Relaxed surfaces of GdCuO3 (R-3c)

Miller indices refer to the conventional cell with roughly a = 5.5 Å, c = 12.7 Å. A slab's termination, or an adsorbate's site, needn't be the most stable one. Unless it was free, the lattice is the bulk crystal's, which may come from another functional.

A (10-14) slab (8 Cu, 8 Gd and 24 O atoms), relaxed in r2SCAN+U with the first 16 atoms held:
40
Lattice="5.4494 0 0 0 7.5814 0 0 0 25.4776" pbc="T T F"
O 0.447 1.643 11.42
Gd 2.725 1.649 11.434
Cu 0 3.539 11.426
Gd 2.725 5.44 11.434
O 5.002 5.434 11.42
Cu 0 7.329 11.426
O 3.861 0.003 12.523
O 1.588 3.793 12.523
O 4.308 3.15 12.955
O 1.141 6.941 12.955
Gd 0 1.523 14.067
O 2.278 1.517 14.053
Cu 2.725 3.412 14.058
Gd 0 5.313 14.067
O 3.172 5.307 14.053
Cu 2.725 7.203 14.058
O 4.473 3.609 7.864
O 0.975 7.399 7.864
Cu 2.845 3.706 8.726
Cu 2.604 7.496 8.726
O 2.366 1.796 8.882
Gd 0.066 1.863 8.891
O 3.083 5.587 8.882
Gd 5.383 5.654 8.891
O 4.236 0.138 9.738
O 1.213 3.928 9.737
O 3.906 3.28 10.421
O 1.543 7.071 10.422
O 1.179 3.669 15.063
O 4.271 7.46 15.063
O 3.941 3.02 15.747
O 1.509 6.811 15.747
Gd 2.661 1.294 16.596
O 0.362 1.364 16.608
Gd 2.789 5.086 16.596
O 5.088 5.155 16.609
Cu 0.122 3.245 16.764
Cu 5.327 7.036 16.764
O 1.753 3.344 17.623
O 3.696 7.135 17.624

A (11-20) slab (8 Cu, 8 Gd and 24 O atoms), relaxed in r2SCAN+U with the first 16 atoms held:
40
Lattice="5.2709 0 0 -0.3632 7.5727 0 0 0 25.8362" pbc="T T F"
O 2.358 5.679 11.109
Cu 2.636 0 11.556
Gd -0.082 1.9 11.556
Cu 2.454 3.787 11.556
Gd -0.264 5.686 11.556
O 2.54 1.893 12.003
O 0.903 4.094 12.692
O 3.819 7.259 12.697
O 3.538 4.094 13.144
O 1.183 7.259 13.139
O 5.175 1.893 13.833
Cu 0.001 0 14.28
Gd 2.553 1.9 14.28
Cu -0.181 3.787 14.28
Gd 2.372 5.686 14.28
O 4.994 5.679 14.728
O 1.722 0.051 7.873
O 3.4 4.042 7.872
O 5.006 1.965 8.16
Gd 2.66 1.985 8.66
Cu 0.128 0.159 8.789
Cu 5.013 3.802 8.752
Gd 2.311 5.784 8.877
O -0.13 5.684 9.135
O 3.787 0.289 9.8
O 1.305 3.448 9.8
O 1.048 0.188 10.572
O 4.02 3.553 10.563
O 3.683 0.189 15.264
O 1.384 3.553 15.274
O 1.15 0.288 16.036
O 3.939 3.448 16.037
O 2.503 5.684 16.7
Cu 2.761 0.158 17.047
Gd 4.944 5.783 16.959
Cu 2.376 3.802 17.084
Gd 0.023 1.984 17.176
O 2.369 1.963 17.676
O 4.356 0.05 17.964
O 0.762 4.041 17.964

A (12-32) slab (12 Cu, 12 Gd and 36 O atoms), relaxed in r2SCAN+U with the first 22 atoms held:
60
Lattice="7.5814 0 0 -3.4119 8.354 0 0 0 25.6829" pbc="T T F"
Gd 2.028 4.257 11.124
Gd 5.818 4.257 11.124
O 3.782 8.313 11.4
O 1.895 1.636 11.556
O 3.655 5.68 11.84
Cu 0 1.777 11.98
Cu 3.791 1.777 11.98
O 0.508 6.235 12.122
O 5.686 1.928 12.401
O 0.381 3.599 12.554
Gd -1.637 7.634 12.841
Gd 2.154 7.634 12.841
O 3.529 3.336 13.117
O -1.769 5.013 13.273
O 3.403 0.703 13.557
Cu 0.127 5.154 13.697
Cu 3.917 5.154 13.697
O 0.255 1.258 13.839
O 2.022 5.305 14.118
O 4.298 6.976 14.271
Gd 1.901 2.657 14.559
Gd 5.692 2.657 14.559
O 6.008 3.815 7.602
Gd -1.525 6.144 8.103
O 4.249 1.687 8.206
O 0.117 7.555 8.494
Cu -0.048 3.399 8.562
O -2.998 7.909 8.619
Cu 4.509 3.377 8.704
O 1.634 3.11 9
Gd 5.793 0.39 9.184
O 4.585 5.12 9.307
Gd 2.311 0.988 9.396
O -0.108 5.025 9.653
O 2.24 6.534 9.896
O -0.752 2.321 10.037
Cu 0.358 6.788 10.282
Cu 4.109 6.767 10.289
O 3.897 3.013 10.449
O -1.565 6.928 10.652
O 4.185 0.242 10.878
O -0.267 6.689 14.8
O 5.487 0.013 15.022
O 0.028 3.911 15.226
Cu 3.562 0.143 15.397
Cu 7.392 0.163 15.389
O 4.681 4.612 15.642
O 1.679 0.395 15.781
O 4.028 1.906 16.026
Gd 1.61 5.94 16.282
O -0.661 1.808 16.38
Gd -1.873 6.539 16.496
O 2.288 3.817 16.668
Cu -0.586 3.554 16.972
Cu 3.97 3.538 17.112
O 3.501 7.374 17.057
O 0.393 7.734 17.186
O -0.323 5.244 17.468
Gd 5.442 0.787 17.58
O 5.494 3.121 18.073

A (13-41) slab (16 Cu, 16 Gd and 48 O atoms), relaxed in r2SCAN+U with the first 30 atoms held:
80
Lattice="9.0239 0 0 -1.2211 9.2565 0 0 0 26.1232" pbc="T T F"
Cu 1.645 3.425 11.269
Gd 7.686 4.486 11.596
O 2.443 8.697 11.704
O 6.266 6.724 11.817
O 8.446 0.135 11.913
O 2.231 1.687 11.923
Cu 4.723 5.539 11.92
O 3.188 4.347 12.021
O 7.013 2.379 12.141
Gd 1.741 6.599 12.247
Cu 7.802 7.653 12.571
Gd 4.82 8.713 12.898
O 0.798 3.668 13.006
O 4.621 1.694 13.119
Cu 3.078 0.51 13.222
O 5.58 4.363 13.215
O -0.635 5.914 13.225
O 0.321 8.574 13.323
O 4.147 6.607 13.443
Gd 0.096 1.57 13.549
Cu 6.157 2.623 13.873
Gd 3.174 3.684 14.2
O 6.955 7.895 14.308
O 1.754 5.922 14.421
O 6.743 0.885 14.527
Cu 0.212 4.737 14.524
O 2.713 8.59 14.517
O 7.699 3.545 14.625
O 2.501 1.577 14.745
Gd 6.253 5.797 14.851
O 4.905 2.858 7.648
O 1.007 5.5 7.815
O 1.537 1.719 8.083
Cu 3.206 2.362 8.107
O 5.244 5.627 8.065
Gd 6.039 0.863 8.23
O 4.266 7.998 8.386
Gd 0.295 3.565 8.623
Cu 6.07 4.13 8.564
Gd 3.093 5.894 8.617
O 7.124 2.672 9.022
O 8.132 0.125 9.066
O 1.596 7.721 9.101
O 7.676 5.331 9.213
Cu 0.205 6.491 9.171
O 3.901 0.977 9.321
O 2.679 3.647 9.411
Gd 6.183 7.163 9.584
Gd 1.458 0.341 10.024
Cu 3.218 8.477 9.999
O 5.969 0.35 10.635
Cu 7.648 1.303 10.616
O 0.179 2.438 10.562
O 5.557 4.432 10.554
O -0.491 7.483 10.561
O 0.846 5.054 10.698
O 3.77 6.692 10.651
Gd 4.533 2.48 11.058
Cu 3.279 6.894 15.185
O 5.02 2.751 15.555
Gd 0.384 8.281 15.706
O 0.136 0.967 15.8
O 1.166 3.573 15.839
O 3.898 5.198 15.81
O -0.326 5.953 15.906
O 4.907 7.768 15.886
Cu 6.425 9 15.943
Gd 4.839 0.45 16.327
Cu 2.077 2.093 16.549
Gd 7.907 2.855 16.796
O 2.239 7.299 16.783
Cu 4.672 3.925 17.037
O 6.371 4.669 16.954
O 7.503 7.776 17.128
O 2.742 0.569 17.151
O 6.821 0.973 17.262
Gd 1.662 5.192 17.285
Cu 7.675 6.001 17.529
O 3.044 3.33 17.689
O -0.268 4.568 18.186

A (11-26) slab (14 Cu, 14 Gd and 42 O atoms, net moment 2 μB), relaxed in r2SCAN+U with the first 27 atoms held:
70
Lattice="7.5814 0 0 3.6645 8.5876 0 0 0 27.4957" pbc="T T F"
Gd 2.394 4.55 11.739
Gd 6.185 4.55 11.739
O 4.684 0.404 12.002
O 4.041 3.135 12.427
O 9.982 6.722 12.424
Cu 4.295 7.146 12.566
Cu 8.086 7.146 12.566
O 8.474 2.577 12.701
O 6.191 7.574 12.699
O 7.831 5.298 13.124
Gd 2.521 1.15 13.41
Gd 6.311 1.15 13.41
O 4.684 5.591 13.672
O 6.317 3.322 14.095
O 4.041 8.322 14.098
Cu 4.422 3.746 14.237
Cu 8.212 3.746 14.237
O 2.527 4.173 14.369
O 8.474 7.764 14.372
O 4.167 1.898 14.794
Gd 6.311 6.337 15.08
Gd 10.102 6.337 15.08
O 1.019 2.191 15.343
O 7.958 4.921 15.768
O 6.317 8.509 15.765
Cu 0.757 0.345 15.907
Cu 4.548 0.345 15.907
O 7.953 3.966 7.695
Gd 6.213 2.794 8.696
Gd 1.979 2.907 8.652
O 4.218 7.158 8.76
O 7.944 1.346 9.019
Cu 7.919 5.382 9.019
O 4.852 0.863 9.144
Cu 4.167 5.36 9.088
O 6.042 5.053 9.241
O 9.892 5.499 9.345
O 4.037 3.491 9.395
Gd 9.877 7.826 9.993
Gd 5.831 7.812 10.155
O 8.334 3.712 10.391
O 7.787 6.644 10.512
O 2.466 1.484 10.688
Cu 4.347 1.885 10.801
Cu 8.123 1.892 10.918
O 6.208 2.382 11.013
O 4.555 5.978 11.129
O 0.239 0.071 11.421
O 4.735 4.383 16.034
O 6.432 0.793 16.085
O 4.24 7.082 16.415
Gd 2.715 3.13 16.79
Gd 6.378 3.03 16.916
O 8.55 7.355 17.074
O 4.199 1.439 17.349
O 2.597 5.367 17.346
Cu 8.313 5.523 17.587
O 6.443 5.892 17.613
O 1.057 0.916 17.726
Cu 4.512 5.604 17.756
O 8.312 3.701 18.061
O 4.575 3.633 18.431
Gd 6.476 8.144 18.378
Gd 10.289 8.221 18.356
O 6.527 1.853 18.99
O 4.468 7.029 19.073
Cu 8.478 2.173 19.173
Cu 4.599 1.931 19.262
O 4.691 0.092 19.621
O 2.67 1.806 19.558

A (13-41) slab (16 Cu, 16 Gd and 48 O atoms), relaxed in r2SCAN+U with the first 31 atoms held:
80
Lattice="9.0239 0 0 -1.2211 9.2565 0 0 0 26.2333" pbc="T T F"
Cu 7.802 7.653 11.162
Gd 4.82 8.713 11.488
O 0.798 3.668 11.596
O 4.621 1.694 11.71
Cu 3.078 0.51 11.813
O 5.58 4.363 11.805
O -0.635 5.914 11.815
O 0.321 8.574 11.913
O 4.147 6.607 12.033
Gd 0.096 1.57 12.139
Cu 6.157 2.623 12.464
Gd 3.174 3.684 12.79
O 6.955 7.895 12.898
O 1.754 5.922 13.012
O 6.743 0.885 13.117
Cu 0.212 4.737 13.115
O 2.713 8.59 13.107
O 7.699 3.545 13.215
O 2.501 1.577 13.335
Gd 6.253 5.797 13.441
Cu 3.29 6.851 13.766
Gd 0.308 7.911 14.092
O 5.31 2.865 14.2
O 0.109 0.892 14.314
O 1.068 3.561 14.409
O 3.877 5.112 14.419
Cu 6.369 8.964 14.417
O 4.833 7.772 14.517
O -0.365 5.805 14.637
Gd 4.608 0.768 14.743
Cu 1.645 1.821 15.068
O 8.53 0.375 7.808
O 3.577 0.993 8.19
Gd 6.332 7.822 8.577
Cu 3.274 8.704 8.677
Gd 1.532 0.385 8.9
O 0.283 2.538 8.858
O 5.745 4.462 9.027
O 4.2 7.111 9.028
O 6.199 0.495 9.127
Cu 7.777 1.496 9.097
O 0.897 5.025 9.266
O -0.37 7.423 9.388
Gd 4.752 2.481 9.568
Cu 1.634 3.437 9.776
Gd 7.79 4.574 10.091
Cu 4.775 5.543 10.358
O 2.475 8.606 10.385
O 3.225 4.258 10.451
O 6.293 6.704 10.505
O 8.275 0.006 10.583
O 2.077 1.723 10.581
O 7.136 2.461 10.581
Gd 1.641 6.511 10.775
Gd 7.654 2.942 15.425
O 2.388 0.158 15.566
O 6.264 5.195 15.713
O 7.362 7.805 15.687
O 6.858 0.807 15.769
O 3.175 2.74 15.822
Cu 4.719 3.962 15.804
O 2.415 7.037 15.794
Gd 1.742 4.857 16.329
Cu 7.873 6.075 16.418
O 0.51 1.934 16.598
Gd 4.718 7.018 16.64
O -0.505 4.385 17
O 3.41 9.232 17.031
Cu 1.73 8.2 17.107
O 5.504 2.52 17.204
O 3.898 4.993 17.19
O 0.244 7.012 17.37
Gd -1.133 9.084 17.501
Cu 6.273 0.837 17.661
Gd 3.319 2.083 17.92
O 5.772 8.393 18.068
Cu 0.031 2.93 18.173
O 2.238 0.138 18.324
O 1.737 3.585 18.325
O 7.794 1.597 18.473

A (10-17) slab (14 Cu, 14 Gd and 42 O atoms, net moment 2 μB), relaxed in r2SCAN+U with the first 29 atoms held:
70
Lattice="5.4494 0 0 -2.7247 11.7959 0 0 0 27.7915" pbc="T T F"
O 1.137 10.378 11.642
O -0.447 4.123 11.779
Gd 2.725 4.126 11.794
O -1.584 9.655 11.92
Cu 0 5.969 12.208
O 1.588 2.278 12.488
O 0.447 7.818 12.625
Gd 2.725 7.821 12.64
O 4.308 1.555 12.766
Cu 0 9.665 13.054
O 3.861 5.973 13.334
O -0.447 11.513 13.471
Gd 2.725 11.516 13.486
O 1.141 5.25 13.612
Cu 2.725 1.564 13.9
O 1.588 9.668 14.18
Gd 0 3.415 14.332
O 3.172 3.412 14.317
O -1.141 8.945 14.458
Cu 2.725 5.259 14.745
O 1.137 1.567 15.026
Gd 0 7.11 15.178
O 2.278 7.107 15.163
O 3.866 0.844 15.304
Cu 2.725 8.954 15.591
O -1.137 5.262 15.872
O -2.278 10.802 16.009
Gd 0 10.805 16.024
O 1.584 4.539 16.149
O 2.076 1.467 7.846
O 4.281 3.278 7.812
Cu -0.314 11.509 8.342
Gd -0.2 1.46 8.559
Cu 2.618 3.124 8.624
O 0.794 6.797 8.742
O 1.385 11.36 9.111
O -1.151 10.14 9.198
Gd -0.224 4.909 9.338
O 2.96 4.791 9.363
Cu 2.465 6.668 9.636
O 1.069 3.044 9.721
Gd 0.009 8.493 10.19
O 2.269 8.455 10.235
O 3.862 2.26 10.298
Cu 2.723 10.342 10.383
O -1.249 6.642 10.714
O 0.511 0.423 10.823
Gd 2.78 0.463 11.13
O 1.553 5.97 11.182
Cu 0.011 2.259 11.362
Cu -0.035 0.858 16.384
O 1.18 8.999 16.6
O -0.474 2.67 16.832
Gd 2.668 2.765 17.118
O -1.539 8.183 17.175
Cu -0.086 4.556 17.333
O 1.445 0.877 17.496
O 0.397 6.512 17.545
Gd 2.631 6.333 17.688
O 4.236 0.029 17.955
Cu 0.099 8.213 18.195
O 3.777 4.471 18.338
Gd 2.8 10.005 18.455
O -0.371 10.061 18.458
O 1.045 3.792 18.599
Cu 2.683 0.025 19.054
O 1.726 8.104 19.076
Gd -0.013 1.812 19.177
O 3.114 1.792 19.358
O -1.722 11.761 19.903

A (22-43) slab (16 Cu, 16 Gd and 48 O atoms), relaxed in r2SCAN+U with the first 31 atoms held:
80
Lattice="9.0239 0 0 -1.6454 9.2942 0 0 0 25.9809" pbc="T T F"
Cu 5.734 9.003 11.047
O 4.877 7.256 11.147
Gd 7.283 6.082 11.374
O 3.444 1.8 11.584
O 2.758 5.685 11.58
Cu -0.212 3.158 11.695
O 5.836 0.626 11.803
O 5.147 4.511 11.807
Gd 1.337 0.237 12.022
O 2.069 8.357 12.241
Cu 1.222 6.607 12.343
O 0.365 4.86 12.444
Gd 2.771 3.686 12.671
O 7.27 3.289 12.877
O 6.311 8.698 12.881
Cu 4.3 0.761 12.992
O 0.635 2.114 13.104
O -0.321 7.524 13.1
Gd 4.204 7.135 13.319
O 6.581 5.96 13.537
Cu 5.734 4.21 13.64
O 4.877 2.464 13.74
Gd 7.283 1.289 13.968
O 2.758 0.892 14.174
O 1.799 6.302 14.178
Cu 7.167 7.659 14.289
O 4.191 5.128 14.396
O 3.502 9.012 14.401
Gd -0.308 4.738 14.616
O 2.069 3.564 14.834
Cu 1.222 1.814 14.937
O -1.43 9.013 7.816
O 0.26 3.923 7.968
O -0.908 6.466 8.024
Cu 5.698 1.459 8.167
Cu 7.626 4.654 8.441
Gd 5.997 7.48 8.405
O 6.928 2.796 8.453
O 4.085 0.91 8.7
Gd -0.04 1.779 8.833
O 3.474 6.544 8.916
Cu -0.254 8.057 8.903
O 6.559 0.037 9.15
Gd 1.66 5.052 9.315
O 6.097 5.466 9.313
O 3.799 3.743 9.566
Cu 2.904 2.046 9.677
O 1.84 0.409 9.76
O 0.8 7.03 10.099
Gd 2.823 8.408 10.089
Cu 4.345 5.507 10.321
O 7.195 8.055 10.347
O 7.88 4.136 10.443
O 1.4 3.037 10.457
Gd 5.98 2.745 10.721
O 8.213 1.46 10.926
O 0.319 0.075 15.029
O 5.547 7.784 15.509
O -0.301 2.743 15.587
Cu 2.648 5.282 15.629
O 7.668 6.42 15.64
Gd 1.299 8.233 15.588
Gd 4.093 2.297 15.912
O 6.105 3.721 15.861
O 6.71 1.087 16.279
Cu 4.127 8.722 16.314
O 3.295 7.007 16.442
O 0.863 5.397 16.578
O 1.902 1.482 16.722
Gd 5.405 5.768 16.664
O 4.271 0.249 16.887
Cu 7.204 2.79 17.067
O 3.449 4.209 17.055
Gd 7.158 9.182 17.195
O 0.007 7.91 17.405
Gd 1.011 3.36 17.533
Cu -0.673 6.222 17.464
O 7.825 4.431 17.858
O 6.748 6.987 18.05
O 8.398 1.912 18.187

A (10-11) slab (12 Cu, 12 Gd and 36 O atoms), relaxed in r2SCAN+U:
60
Lattice="5.4494 0 0 0 9.0239 0 0 0 28.6497" pbc="T T F"
O 5.437 1.798 7.158
Cu 0.1 0.299 8.037
O 1.144 5.458 8.456
Gd 0.069 3.462 8.675
Gd 2.669 7.063 8.785
O 4.84 7.88 8.915
O 1.597 0.158 9.113
O 2.265 2.892 9.063
O 3.919 5.2 9.123
Cu 2.788 1.39 9.931
Cu 5.447 6.089 9.889
O 4.461 2.176 10.36
O 1.697 6.726 10.708
Gd 2.673 4.342 10.859
O 0.375 4.438 10.967
Gd 0.072 8.978 11.049
O 3.251 0.082 11.195
O 4.407 6.7 11.404
O 1.469 1.952 11.463
Cu 5.4 2.87 12.079
Cu 2.778 7.436 12.154
O 3.729 3.603 12.721
O 1.116 8.203 12.907
Gd 0.064 5.889 13.212
Gd 2.733 1.326 13.262
O 5.04 1.388 13.307
O 2.353 5.914 13.271
O 1.049 3.599 13.522
O 3.814 8.085 13.662
Cu 2.717 4.303 14.261
Cu 5.44 8.835 14.391
O 4.351 5.042 14.983
O 1.657 0.525 15.128
O 3.116 2.72 15.342
Gd 5.418 2.793 15.376
O 0.361 7.22 15.372
Gd 2.649 7.263 15.451
O 1.603 4.94 15.742
O 4.421 0.493 15.931
Cu 5.386 5.696 16.494
Cu 2.763 1.237 16.571
O 1.246 2.161 17.184
O 3.76 6.435 17.243
O 4.911 4.021 17.44
Gd 2.645 4.172 17.604
O 2.332 8.677 17.66
Gd 0.035 8.768 17.805
O 1.017 6.392 17.947
O 3.711 1.908 18.266
Cu 5.385 2.71 18.693
Cu 2.719 7.038 18.765
O 1.131 3.929 19.509
O 4.247 7.922 19.534
O 0.462 1.21 19.559
O 3.32 5.266 19.715
Gd 0.049 6.045 19.876
Gd 2.658 0.655 19.991
O 1.562 7.669 20.182
Cu 2.627 3.793 20.61
O 2.822 2.293 21.465

A (01-15) slab (10 Cu, 10 Gd and 30 O atoms, net moment 2 μB), relaxed in r2SCAN+U with the first 17 atoms held:
50
Lattice="5.4494 0 0 2.7247 8.9303 0 0 0 26.3687" pbc="T T F"
O 7.038 6.859 11.224
Cu 2.725 8.395 11.604
O 1.141 0.998 11.974
Gd 2.725 5.128 12.171
O 5.002 5.118 12.16
O 3.861 0.316 12.341
Cu 2.725 1.851 12.721
O 1.584 3.385 13.092
O 3.172 7.505 13.277
Gd 5.449 7.515 13.289
O 4.313 2.702 13.459
Cu 5.449 4.238 13.838
O 6.59 5.771 14.209
O 2.278 0.962 14.394
Gd 5.449 0.971 14.406
O 3.861 5.089 14.576
Cu 2.725 6.625 14.956
O 2.605 4.845 7.708
Gd 5.899 4.457 7.995
O 3.973 8.662 8.2
O 1.81 2.223 8.436
Cu 5.718 1.194 8.568
O 5.92 6.582 8.658
O 4.723 2.73 8.846
Gd 2.805 6.847 8.958
Cu 2.914 3.594 9.245
O 4.777 0.095 9.709
Gd 2.64 0.434 9.932
O 3.927 5.067 9.918
O 6.717 4.424 10.134
Cu 5.496 6.001 10.478
O 4.33 7.528 10.859
O 3.127 2.613 10.96
Gd 5.39 2.854 11.226
O 7.003 8.135 15.272
O 5.926 3.317 15.405
Gd 2.773 3.279 15.635
O 4.281 7.516 15.706
Cu 2.774 0.087 16.203
O 4.077 1.56 16.361
O 2.219 5.805 16.629
O 1.059 0.928 16.812
Gd 5.381 5.806 16.756
Cu 5.516 2.507 17.19
O 4.323 3.889 17.439
Gd 2.745 7.981 17.567
O 1.612 3.433 17.74
O 5.994 7.908 17.721
Cu 2.758 4.841 18.209
O 3.832 6.278 18.533
